Relaxed crystal structures

K4P2O6·4H2O (Cc), relaxed in r2SCAN:
{"group": "Cc", "cell": {"a": 8.093, "b": 12.277, "c": 11.725, "beta": 92.07}, "sites": [["K", "4a", 0, 0.0326, 0], ["K", "4a", 0.0094, 0.3751, 0.0645], ["K", "4a", 0.2378, 0.3868, 0.742], ["K", "4a", 0.3693, 0.1936, 0.0369], ["H", "4a", 0.0546, 0.4634, 0.41], ["H", "4a", 0.1243, 0.1735, 0.8318], ["H", "4a", 0.1445, 0.196, 0.5091], ["H", "4a", 0.1818, 0.1607, 0.6365], ["H", "4a", 0.1962, 0.3802, 0.3917], ["H", "4a", 0.3051, 0.3536, 0.219], ["H", "4a", 0.4585, 0.4214, 0.1936], ["H", "4a", 0.4697, 0.2582, 0.3598], ["P", "4a", 0.1422, 0.1703, 0.2897], ["P", "4a", 0.2862, 0.0194, 0.2856], ["O", "4a", 0.0166, 0.1593, 0.384], ["O", "4a", 0.064, 0.1818, 0.17], ["O", "4a", 0.0873, 0.2317, 0.8834], ["O", "4a", 0.16, 0.0678, 0.7413], ["O", "4a", 0.1731, 0.4507, 0.4277], ["O", "4a", 0.1927, 0.2214, 0.5823], ["O", "4a", 0.2652, 0.2639, 0.3182], ["O", "4a", 0.3448, 0.0088, 0.9081], ["O", "4a", 0.3454, 0.4074, 0.163], ["O", "4a", 0.4253, 0.0369, 0.2039]]}

P4O6 (Cmcm), relaxed in r2SCAN:
{"group": "Cmcm", "cell": {"a": 8.574, "b": 10.723, "c": 7.821}, "sites": [["P", "8f", 0, 0.2384, 0.0614], ["P", "8g", 0.1726, 0.0435, 0.25], ["O", "4c", 0, 0.3063, 0.25], ["O", "4c", 0, 0.9745, 0.25], ["O", "16h", 0.1473, 0.1406, 0.0884]]}

HP2O3 (P1), relaxed in r2SCAN:
{"group": "P1", "cell": {"a": 4.825, "b": 6.247, "c": 14.309, "alpha": 97.9, "beta": 82.8, "gamma": 99.46}, "sites": [["P", "1a", 0.666, 0.028, 0.173], ["P", "1a", 0.2521, 0.8567, 0.8408], ["P", "1a", 0.1052, 0.7547, 0.1781], ["P", "1a", 0.8128, 0.1299, 0.8353], ["P", "1a", 0.0602, 0.2392, 0.4476], ["P", "1a", 0.438, 0.4848, 0.436], ["P", "1a", 0.3484, 0.3006, 0.5583], ["P", "1a", 0.0845, 0.5442, 0.543], ["O", "1a", 0.3457, 0.9469, 0.2112], ["O", "1a", 0.5721, -0.0621, 0.8023], ["O", "1a", 0.8257, 0.861, 0.2134], ["O", "1a", 0.0916, 0.0226, 0.8], ["O", "1a", 0.7439, 0.2539, 0.2149], ["O", "1a", 0.1748, 0.6302, 0.7998], ["O", "1a", 0.1046, 0.5853, 0.2453], ["O", "1a", 0.8138, 0.2993, 0.768], ["O", "1a", 0.6981, 0.9699, 0.0661], ["O", "1a", 0.2208, -0.0836, 0.9476], ["O", "1a", 0.1343, 0.6814, 0.0756], ["O", "1a", 0.7842, 0.2034, 0.9378], ["H", "1a", 0.7356, 0.0805, 0.0154], ["H", "1a", 0.183, 0.8055, 0.9981], ["H", "1a", 0.9654, 0.4446, 0.2341], ["H", "1a", -0.0464, 0.4396, 0.7793]]}

HP2O3 (P-1), no spin, relaxed in r2SCAN:
{"group": "P-1", "cell": {"a": 9.411, "b": 6.302, "c": 14.76, "alpha": 93.41, "beta": 103.6, "gamma": 100}, "sites": [["P", "2i", 0.1931, 0.5761, 0.1649], ["P", "2i", 0.6917, 0.5815, 0.1655], ["P", "2i", 0.4105, 0.2979, 0.1671], ["P", "2i", 0.91, 0.3027, 0.1689], ["P", "2i", 0.7339, 1.0475, 0.4468], ["P", "2i", 0.5738, 0.7428, 0.4308], ["P", "2i", 0.813, 0.741, 0.4593], ["P", "2i", 0.7202, 0.8704, 0.5689], ["O", "2i", 0.0454, 0.504, 0.1995], ["O", "2i", 0.5425, 0.5033, 0.1976], ["O", "2i", 0.2811, 0.3889, 0.2001], ["O", "2i", 0.7832, 0.3995, 0.2026], ["O", "2i", 0.2679, 0.791, 0.2118], ["O", "2i", 0.761, 0.7979, 0.2129], ["O", "2i", 0.4565, 0.1359, 0.2356], ["O", "2i", 0.9527, 0.1391, 0.2374], ["O", "2i", 0.1535, 0.5347, 0.0588], ["O", "2i", 0.6562, 0.5402, 0.0596], ["O", "2i", 0.3717, 0.2225, 0.0665], ["O", "2i", 0.8699, 0.2278, 0.0682], ["H", "2i", 0.1469, 0.648, 0.0099], ["H", "2i", 0.6471, 0.6538, 0.0104], ["H", "2i", 0.3848, -0.0094, 0.2267], ["H", "2i", 0.8792, -0.0048, 0.228]]}

H3P5O9 (P-1), no spin, relaxed in r2SCAN:
{"group": "P-1", "cell": {"a": 5.759, "b": 13.658, "c": 14.376, "alpha": 82.25, "beta": 83.23, "gamma": 83.26}, "sites": [["H", "2i", 0.2041, 0.1303, 0.2417], ["H", "2i", 0.205, 0.464, 0.2417], ["H", "2i", 0.2035, 0.7974, 0.2426], ["H", "2i", 0.2529, 0.2483, 0.995], ["H", "2i", 0.2451, 0.5786, 0.9954], ["H", "2i", 0.2509, 0.9139, 0.9968], ["P", "2i", 0.062, 0.1053, 0.8307], ["P", "2i", 0.0629, 0.4386, 0.8296], ["P", "2i", 0.0606, 0.7718, 0.8311], ["P", "2i", 0.38, 0.2573, 0.8396], ["P", "2i", 0.3784, 0.5904, 0.8401], ["P", "2i", 0.3786, 0.9237, 0.8416], ["P", "2i", 0.205, 0.1109, 0.499], ["P", "2i", 0.2613, 0.2584, 0.53], ["P", "2i", 0.5078, 0.1838, 0.4277], ["P", "2i", 0.4983, 0.1281, 0.5777], ["O", "2i", 0.0622, 0.1819, 0.255], ["O", "2i", 0.0658, 0.5167, 0.2554], ["O", "2i", 0.062, 0.8495, 0.2554], ["O", "2i", 0.0689, 0.2271, 0.075], ["O", "2i", 0.0598, 0.5586, 0.0755], ["O", "2i", 0.0659, 0.8916, 0.0753], ["O", "2i", 0.1603, 0.3304, 0.8048], ["O", "2i", 0.1598, 0.6641, 0.8053], ["O", "2i", 0.1594, 0.9969, 0.8065], ["O", "2i", 0.3056, 0.1531, 0.824], ["O", "2i", 0.3064, 0.4871, 0.8204], ["O", "2i", 0.3037, 0.8196, 0.826], ["O", "2i", 0.388, 0.2626, 0.9444], ["O", "2i", 0.3818, 0.5928, 0.9455], ["O", "2i", 0.3861, 0.929, 0.9463], ["O", "2i", 0.4004, 0.0568, 0.2161], ["O", "2i", 0.3989, 0.389, 0.2159], ["O", "2i", 0.3992, 0.7233, 0.2183]]}

H3P5O9 (P-1), relaxed in r2SCAN:
{"group": "P-1", "cell": {"a": 5.76, "b": 13.66, "c": 14.376, "alpha": 82.26, "beta": 83.26, "gamma": 83.26}, "sites": [["H", "2i", 0.2044, 0.1304, 0.2416], ["H", "2i", 0.2052, 0.4641, 0.2416], ["H", "2i", 0.2038, 0.7975, 0.2424], ["H", "2i", 0.2525, 0.2482, 0.995], ["H", "2i", 0.2453, 0.5788, 0.9954], ["H", "2i", 0.2503, 0.9139, 0.9968], ["P", "2i", 0.0621, 0.1053, 0.8307], ["P", "2i", 0.0628, 0.4386, 0.8297], ["P", "2i", 0.0606, 0.7717, 0.8311], ["P", "2i", 0.3799, 0.2572, 0.8397], ["P", "2i", 0.3783, 0.5903, 0.8401], ["P", "2i", 0.3784, 0.9236, 0.8417], ["P", "2i", 0.2044, 0.111, 0.4993], ["P", "2i", 0.2621, 0.2584, 0.5301], ["P", "2i", 0.5077, 0.1834, 0.4278], ["P", "2i", 0.4983, 0.1279, 0.5778], ["O", "2i", 0.0625, 0.182, 0.2549], ["O", "2i", 0.0658, 0.5167, 0.2553], ["O", "2i", 0.0624, 0.8496, 0.2553], ["O", "2i", 0.0685, 0.2272, 0.075], ["O", "2i", 0.0599, 0.5588, 0.0754], ["O", "2i", 0.0651, 0.8916, 0.0752], ["O", "2i", 0.1604, 0.3303, 0.8048], ["O", "2i", 0.1599, 0.664, 0.8053], ["O", "2i", 0.1595, 0.9969, 0.8065], ["O", "2i", 0.3056, 0.1531, 0.8238], ["O", "2i", 0.3062, 0.487, 0.8206], ["O", "2i", 0.3036, 0.8196, 0.8259], ["O", "2i", 0.3877, 0.2625, 0.9445], ["O", "2i", 0.3818, 0.593, 0.9455], ["O", "2i", 0.3855, 0.9289, 0.9464], ["O", "2i", 0.4004, 0.0569, 0.2159], ["O", "2i", 0.3991, 0.3891, 0.2159], ["O", "2i", 0.3992, 0.7233, 0.2181]]}

H3P7O9 (P1), no spin, relaxed in r2SCAN:
{"group": "P1", "cell": {"a": 5.746, "b": 12.859, "c": 10.854, "alpha": 74.41, "beta": 104.7, "gamma": 89.97}, "sites": [["P", "1a", 0.171, 0.0833, 0], ["P", "1a", 0.1684, 0.4172, -0.0072], ["P", "1a", 0.1744, 0.7493, -0.0014], ["P", "1a", 0.8218, 0.2524, -0.0127], ["P", "1a", 0.8269, 0.586, -0.0124], ["P", "1a", 0.8293, 0.917, -0.0063], ["P", "1a", 0.6696, 0.207, 0.5482], ["P", "1a", 0.6889, 0.3823, 0.477], ["P", "1a", -0.1491, 0.2734, 0.3922], ["P", "1a", 0.0153, 0.2786, 0.5953], ["P", "1a", 0.139, 0.9693, 0.6031], ["P", "1a", 0.1052, 0.8207, 0.5401], ["P", "1a", 0.7817, 0.9129, 0.5367], ["P", "1a", 0.9908, 0.9781, 0.3937], ["O", "1a", 0.0227, 0.9879, 0.0611], ["O", "1a", 0.0161, 0.3234, 0.0538], ["O", "1a", 0.0235, 0.6542, 0.0578], ["O", "1a", -0.0264, 0.1831, 0.9298], ["O", "1a", -0.0242, 0.5191, 0.9257], ["O", "1a", -0.0197, 0.8507, 0.9324], ["O", "1a", 0.3339, 0.105, 0.1243], ["O", "1a", 0.3363, 0.4357, 0.1177], ["O", "1a", 0.3415, 0.7674, 0.1239], ["O", "1a", 0.278, 0.0615, 0.8996], ["O", "1a", 0.2697, 0.3953, 0.8904], ["O", "1a", 0.2765, 0.7293, 0.8955], ["O", "1a", 0.657, 0.3274, 0.8609], ["O", "1a", 0.663, 0.6641, 0.8637], ["O", "1a", 0.6616, 0.9927, 0.8693], ["O", "1a", 0.7164, 0.1868, 0.0895], ["O", "1a", 0.7213, 0.518, 0.0883], ["O", "1a", 0.7282, 0.8487, 0.0964], ["H", "1a", 0.4916, 0.1381, 0.1134], ["H", "1a", 0.4946, 0.4689, 0.1078], ["H", "1a", 0.5002, 0.8005, 0.1143], ["H", "1a", 0.4978, 0.3558, 0.8701], ["H", "1a", 0.5043, 0.6919, 0.8741], ["H", "1a", 0.5037, 0.0216, 0.8797]]}

H3P7O9 (P1), relaxed in r2SCAN:
{"group": "P1", "cell": {"a": 5.746, "b": 12.86, "c": 10.838, "alpha": 74.66, "beta": 104.63, "gamma": 89.98}, "sites": [["P", "1a", 0.171, 0.0833, 0], ["P", "1a", 0.1682, 0.4171, -0.007], ["P", "1a", 0.174, 0.7493, -0.0016], ["P", "1a", 0.8219, 0.2522, -0.0125], ["P", "1a", 0.8265, 0.5859, -0.0124], ["P", "1a", 0.8291, 0.917, -0.0065], ["P", "1a", 0.6686, 0.2068, 0.5483], ["P", "1a", 0.6887, 0.3818, 0.4787], ["P", "1a", -0.1505, 0.2735, 0.3921], ["P", "1a", 0.0147, 0.2781, 0.5957], ["P", "1a", 0.1373, 0.9693, 0.603], ["P", "1a", 0.1032, 0.8209, 0.5391], ["P", "1a", 0.7801, 0.9128, 0.5367], ["P", "1a", 0.9889, 0.9781, 0.3935], ["O", "1a", 0.0225, 0.9881, 0.0609], ["O", "1a", 0.0158, 0.3235, 0.054], ["O", "1a", 0.0229, 0.6545, 0.0577], ["O", "1a", -0.0261, 0.1828, 0.9299], ["O", "1a", -0.0243, 0.5187, 0.9258], ["O", "1a", -0.0198, 0.8504, 0.9321], ["O", "1a", 0.3334, 0.1054, 0.1244], ["O", "1a", 0.3355, 0.4363, 0.1179], ["O", "1a", 0.3408, 0.768, 0.1236], ["O", "1a", 0.2784, 0.0613, 0.8995], ["O", "1a", 0.27, 0.3948, 0.8907], ["O", "1a", 0.2764, 0.7289, 0.8953], ["O", "1a", 0.6572, 0.3267, 0.8612], ["O", "1a", 0.663, 0.6634, 0.8636], ["O", "1a", 0.6619, 0.9923, 0.8691], ["O", "1a", 0.7163, 0.1869, 0.0897], ["O", "1a", 0.7208, 0.5183, 0.0884], ["O", "1a", 0.7276, 0.8492, 0.0961], ["H", "1a", 0.4913, 0.1384, 0.1135], ["H", "1a", 0.4939, 0.4694, 0.108], ["H", "1a", 0.4995, 0.801, 0.1139], ["H", "1a", 0.4982, 0.3551, 0.8704], ["H", "1a", 0.5042, 0.6913, 0.874], ["H", "1a", 0.504, 0.0212, 0.8795]]}

H3P7O9 (P-1), relaxed in r2SCAN:
{"group": "P-1", "cell": {"a": 5.909, "b": 13.76, "c": 16.138, "alpha": 85.48, "beta": 76.51, "gamma": 82.46}, "sites": [["H", "2i", 0.138, 0.1513, 0.2103], ["H", "2i", 0.1351, 0.4831, 0.2122], ["H", "2i", 0.1343, 0.8185, 0.2153], ["H", "2i", 0.2289, 0.2425, 0.9934], ["H", "2i", 0.2282, 0.5767, 0.9959], ["H", "2i", 0.2227, 0.9093, 0.9973], ["P", "2i", 0.1227, 0.0926, 0.8449], ["P", "2i", 0.1228, 0.4257, 0.8469], ["P", "2i", 0.1204, 0.7581, 0.8488], ["P", "2i", 0.4244, 0.2426, 0.8544], ["P", "2i", 0.4237, 0.5762, 0.8571], ["P", "2i", 0.42, 0.9097, 0.8583], ["P", "2i", 0.5836, 0.1084, 0.4024], ["P", "2i", 0.2938, 0.2233, 0.3939], ["P", "2i", 0.2326, 0.0685, 0.4074], ["P", "2i", 0.2998, 0.1392, 0.5147], ["P", "2i", 0.4264, 0.3772, 0.5861], ["P", "2i", 0.769, 0.4213, 0.5883], ["P", "2i", 0.7268, 0.2655, 0.5879], ["P", "2i", 0.7158, 0.361, 0.4734], ["O", "2i", -0.0059, 0.2034, 0.2244], ["O", "2i", -0.01, 0.5348, 0.2265], ["O", "2i", -0.0088, 0.8709, 0.229], ["O", "2i", 0.0165, 0.2347, 0.0632], ["O", "2i", 0.015, 0.5671, 0.0652], ["O", "2i", 0.0141, 0.8967, 0.0673], ["O", "2i", 0.2287, 0.3171, 0.8211], ["O", "2i", 0.2279, 0.6498, 0.823], ["O", "2i", 0.2269, 0.983, 0.8223], ["O", "2i", 0.362, 0.1411, 0.831], ["O", "2i", 0.3619, 0.4739, 0.8351], ["O", "2i", 0.3584, 0.8072, 0.8366], ["O", "2i", 0.3837, 0.2492, 0.9506], ["O", "2i", 0.3825, 0.5845, 0.9531], ["O", "2i", 0.3754, 0.9192, 0.9542], ["O", "2i", 0.34, 0.0761, 0.1872], ["O", "2i", 0.3376, 0.4089, 0.1894], ["O", "2i", 0.3366, 0.7425, 0.1918]]}

H3P7O9 (P1), relaxed in r2SCAN:
{"group": "P1", "cell": {"a": 5.746, "b": 12.859, "c": 11.981, "alpha": 119.71, "beta": 103.49, "gamma": 89.99}, "sites": [["P", "1a", 0.149, 0.063, -0.0456], ["P", "1a", 0.1593, 0.3984, -0.0408], ["P", "1a", 0.1585, 0.7376, -0.0311], ["P", "1a", 0.8077, 0.2268, -0.0547], ["P", "1a", 0.8173, 0.5652, -0.0407], ["P", "1a", 0.8057, 0.8966, -0.0449], ["P", "1a", 0.653, 0.5499, 0.5108], ["P", "1a", 0.681, 0.6868, 0.4549], ["P", "1a", 0.8307, 0.5176, 0.3554], ["P", "1a", 0.0048, 0.6523, 0.5637], ["P", "1a", 0.127, 0.3499, 0.5681], ["P", "1a", 0.0913, 0.154, 0.4839], ["P", "1a", 0.7678, 0.2447, 0.4858], ["P", "1a", 0.9883, 0.2285, 0.3527], ["O", "1a", -0.002, 0.0137, 0.0179], ["O", "1a", 0.0064, 0.343, 0.0168], ["O", "1a", 0.012, 0.6831, 0.0299], ["O", "1a", 0.9556, 0.1166, -0.1157], ["O", "1a", 0.9671, 0.4568, -0.1049], ["O", "1a", 0.9583, 0.7879, -0.1018], ["O", "1a", 0.3179, 0.1691, 0.0788], ["O", "1a", 0.3286, 0.5013, 0.0867], ["O", "1a", 0.3213, 0.8458, 0.0939], ["O", "1a", 0.2494, 0.969, -0.1475], ["O", "1a", 0.2593, 0.3078, -0.1456], ["O", "1a", 0.2661, 0.6473, -0.132], ["O", "1a", 0.6452, 0.2196, -0.1798], ["O", "1a", 0.6491, 0.5577, -0.1646], ["O", "1a", 0.636, 0.8806, -0.1729], ["O", "1a", 0.6997, 0.2286, 0.0455], ["O", "1a", 0.7164, 0.565, 0.0609], ["O", "1a", 0.7061, 0.9043, 0.0606], ["H", "1a", 0.475, 0.1949, 0.0674], ["H", "1a", 0.488, 0.5283, 0.0783], ["H", "1a", 0.4793, 0.8713, 0.0831], ["H", "1a", 0.4869, 0.2547, -0.1693], ["H", "1a", 0.4916, 0.5936, -0.1533], ["H", "1a", 0.4769, 0.9158, -0.1644]]}
